Relaxed structures: bilayer Li2WS4

The layers stand free in vacuum.

One layer alone (2 Li, 4 S and 1 W atoms), relaxed in r2SCAN+rVV10:
7
Lattice="5.9714 0 0 0 5.9714 0 0 0 22.68" pbc="T T F"
S 1.282 1.282 12.729
S 4.689 4.689 12.729
W 0 0 13.967
Li 2.986 0 13.963
Li 0 2.986 13.963
S 4.689 1.283 15.204
S 1.283 4.689 15.204
